Relaxed structures from a DFT study of gaseous CF3I; name: trifluoroiodomethane

They can include metastable forms and fragments. An ion may have rearranged or come apart. Learned potentials proposed many of the starting structures.

The neutral form of CF3I (1 C, 3 F and 1 I atoms, singlet), relaxed in ωB97X-D3(BJ):
5
pbc="F F F"
C 0.119 0.013 0.082
F 1.121 -0.704 -0.425
F 0.506 1.285 0.151
F -0.121 -0.42 1.32
I -1.624 -0.174 -1.128

The cation of CF3I (1 C, 3 F and 1 I atoms, charge +1, doublet), relaxed in ωB97X-D3(BJ):
5
pbc="F F F"
C 0.193 0.043 0.169
F 1.145 -0.692 -0.315
F 0.448 1.309 0.128
F -0.231 -0.355 1.322
I -1.554 -0.305 -1.304

The anion of CF3I (1 C, 3 F and 1 I atoms, charge -1, doublet), relaxed in ωB97X-D3(BJ):
5
pbc="F F F"
C 0.209 0.043 0.131
F 1.28 -0.607 -0.392
F 0.535 1.36 0.149
F 0.125 -0.345 1.43
I -2.148 -0.451 -1.317
